Relaxed surfaces of Ag3Cu3P2S8 (P1)

Miller indices refer to the conventional cell with roughly a = 6.3 Å, b = 6.4 Å, c = 7.7 Å, alpha = 89.5°, beta = 89.7°, gamma = 89.5°. A slab's termination, or an adsorbate's site, needn't be the most stable one. Unless it was free, the lattice is the bulk crystal's, which may come from another functional.

A (01-1) slab (9 Ag, 9 Cu, 6 P and 24 S atoms), relaxed in r2SCAN with the first 16 atoms held:
48
Lattice="6.2613 0 0 -0.1078 10.0289 0 0 0 28.1383" pbc="T T F"
Ag -0.053 5.961 12.09
S 2.454 5.821 12.243
Cu 2.981 8.022 12.611
S 5.26 8.275 12.731
Cu 0.002 2.512 13.263
S 2.256 2.627 13.491
S 5.109 4.398 13.796
P 3.063 4.531 13.783
S 1.878 9.222 14.234
P 6.059 9.092 14.447
S 5.387 0.98 14.721
Cu 3.101 1.062 14.999
S 2.473 5.241 15.635
Ag 0.011 5.579 15.681
Ag 2.965 7.774 16.036
S 5.506 7.926 16.048
S 2.461 9.825 7.343
Ag 0.259 0.412 7.822
S 5.196 2.479 7.819
Cu 3.103 1.757 8.319
S 2.219 6.673 8.567
S 5.077 8.407 8.59
P 3.011 8.55 8.869
Cu 0.09 6.7 9.138
S 1.873 3.315 9.297
P 6.056 3.115 9.572
S 5.233 4.993 9.951
Cu 2.959 5.151 10.122
Ag -0.036 9.407 10.644
S 2.494 9.313 10.739
S 5.614 1.838 11.139
Ag 3.042 1.88 11.136
Ag 0.006 1.783 17.022
S 2.531 1.812 17.122
Cu 3.091 4.026 17.551
S 5.378 4.186 17.669
Cu 6.15 8.532 18.117
S 2.128 8.664 18.276
P 3.07 0.502 18.676
S 5.117 0.325 18.817
Cu 3.238 6.947 19.094
S 1.992 5.127 19.25
P 6.131 5.109 19.378
S 5.385 7.014 19.616
Ag 0.114 1.945 20.2
Ag 3.416 3.32 20.416
S 2.408 1.064 20.524
S 5.661 4.12 21.111

A (010) slab (6 Ag, 6 Cu, 4 P and 16 S atoms), relaxed in r2SCAN with the first 16 atoms held:
32
Lattice="6.2613 0 0 -0.0504 7.7049 0 0 0 25.1348" pbc="T T F"
S 5.613 3.991 10.182
Ag 3.073 3.866 10.27
P 3.12 7.635 10.587
S 5.167 7.54 10.681
Ag 0.119 1.944 11.388
Cu 0.059 5.745 11.466
S 2.58 1.654 11.568
S 2.314 5.978 11.57
S 5.444 5.486 13.565
Cu 3.158 5.726 13.728
Cu 3.146 1.838 13.83
S 5.425 2.111 13.763
S 2.043 3.796 14.323
P 6.225 3.831 14.57
Ag 0.062 7.62 14.736
S 2.569 7.609 14.943
S 5.349 5.562 7.193
S 5.333 2.204 7.3
S 1.947 3.869 7.812
Cu 3.223 2.071 8.049
Cu 3.244 5.659 7.97
P 6.103 3.91 8.158
Ag 6.227 0.03 8.305
S 2.456 7.693 8.614
S 5.599 3.951 16.53
Ag 3.035 3.685 16.691
P 3.165 7.564 16.979
Cu 0.315 5.845 17.141
S 5.228 7.554 17.217
Ag 0.417 1.886 17.271
S 2.384 5.89 17.882
S 2.684 1.532 18.034

A (011) slab (9 Ag, 9 Cu, 6 P and 24 S atoms), relaxed in r2SCAN with the first 16 atoms held:
48
Lattice="6.2613 0 0 0.007 9.9592 0 0 0 28.1376" pbc="T T F"
Ag 0.055 4.035 12.124
S 2.562 4.159 12.291
S 5.437 1.646 12.588
Cu 3.151 1.934 12.56
Ag 0.119 7.489 13.177
S 2.58 7.381 13.501
P 3.171 5.428 13.848
S 5.217 5.416 13.981
S 2.036 0.83 14.251
P 6.218 1.015 14.419
S 5.425 9.135 14.897
Cu 3.146 8.969 15.123
Cu 0.11 4.536 15.732
S 2.364 4.782 15.663
S 5.664 2.367 15.866
Ag 3.123 2.326 16.013
S 2.631 0.22 7.303
S 5.253 7.5 7.716
Ag 0.322 9.584 7.716
Cu 3.157 8.197 8.247
S 2.621 3.377 8.409
S 5.226 1.421 8.894
P 3.154 1.453 8.872
Ag 0.303 3.485 9.091
S 1.897 6.733 9.321
P 6.072 6.998 9.529
S 5.211 5.224 10.122
Cu 2.91 4.84 10.154
Cu 0.085 0.635 10.711
S 2.356 0.798 10.709
S 5.627 8.404 10.976
Ag 3.065 8.249 11.084
Ag 0.071 8.151 17.143
S 2.61 8.103 17.168
Cu 3.231 5.872 17.54
S 5.522 5.661 17.573
Ag 6.26 1.584 18.111
S 2.469 1.331 18.281
P 3.132 9.383 18.745
S 5.174 9.504 19.026
Cu 3.427 3.057 19.244
S 2.125 4.858 19.291
P 0.01 4.96 19.416
S 5.52 3.136 19.943
Cu 0.227 8.114 20.081
Ag 3.48 6.632 20.467
S 2.282 8.817 20.524
S 5.842 6.201 20.997

A (03-2) slab (18 Ag, 18 Cu, 12 P and 48 S atoms), relaxed in r2SCAN with the first 48 atoms held:
96
Lattice="6.2613 0 0 -0.2659 26.4675 0 0 0 27.2819" pbc="T T F"
Ag -0.053 6.762 10.906
Cu 2.981 8.884 11.037
S 2.149 13.6 11.046
S 5.001 15.397 11.019
P 2.955 15.526 10.981
Cu 2.885 22.197 10.964
S 2.454 6.653 11.082
S 5.26 9.155 11.109
S 1.878 10.363 12.41
P 6.059 10.275 12.644
S 5.279 12.209 12.559
Ag 2.857 19.129 12.596
S 5.398 19.281 12.58
Cu 0.002 3.59 12.696
S 2.365 16.566 12.67
Ag -0.097 16.906 12.652
P 3.063 5.67 12.834
Cu 2.993 12.341 12.817
Ag -0.211 23.373 12.759
S 2.256 3.744 12.899
S 5.109 5.541 12.871
S 2.296 23.264 12.935
Cu 2.822 25.495 12.89
S 5.102 25.766 12.961
S 1.986 0.507 14.263
S 5.387 2.353 14.412
Ag 2.965 9.272 14.449
S 5.506 9.425 14.433
P 6.167 0.419 14.497
S 2.473 6.709 14.523
Ag 0.011 7.05 14.505
Cu -0.156 20.201 14.549
Ag -0.103 13.517 14.612
Cu 3.101 2.485 14.67
Cu 2.93 15.639 14.743
S 4.951 22.153 14.724
P 2.905 22.281 14.687
S 2.404 13.408 14.788
S 5.209 15.91 14.814
S 2.098 20.355 14.752
S 1.828 17.118 16.116
P 6.009 17.03 16.35
S 5.229 18.965 16.265
Ag 2.807 25.884 16.302
S 5.348 26.036 16.286
Cu -0.048 10.345 16.402
S 2.314 23.321 16.376
Ag -0.147 23.661 16.358
S 5.198 2.634 7.316
S 2.316 26.352 7.393
Ag 0.288 0.634 7.754
Cu 3.093 2.011 7.939
S 1.882 3.777 8.489
P 6.043 3.652 8.893
S 5.295 5.558 8.878
S 4.952 25.226 8.881
P 2.883 25.385 9.124
S 2.43 16.473 9.237
S 5.082 19.161 9.188
S 2.106 23.481 9.186
Cu 3.187 5.19 9.541
Ag 0.091 17.09 9.644
Cu -0.031 23.632 9.681
Cu 2.985 18.582 9.811
S 1.747 20.276 10.507
Ag 0.083 0.132 10.726
Ag 3.039 2.598 10.665
S 5.646 2.639 10.672
S 2.62 0.01 10.826
P 5.924 20.156 10.777
S 5.125 22.078 10.768
Cu 0.043 13.718 11.429
Cu 3.121 18.847 15.892
S 2.174 10.52 16.52
Cu 3.097 5.798 16.627
S 5.062 12.291 16.631
P 3.013 12.431 16.553
Ag -0.028 3.521 16.651
S 2.547 3.532 16.663
S 5.393 5.988 16.715
Cu 3.256 8.956 17.628
Ag 3.217 15.597 17.624
Cu 0.188 0.964 17.783
Ag 0.1 14.058 17.775
S 2.01 7.194 18.109
S 5.404 9.128 18.111
P 6.151 7.215 18.232
S 5.542 16.337 18.214
S 2.401 13.332 18.28
S 2.266 0.581 18.414
P 3.029 2.479 18.442
S 5.089 2.322 18.786
Ag 0.071 4.268 19.635
Ag 3.444 5.597 19.58
S 2.364 3.441 20.119
S 5.661 6.58 20.117
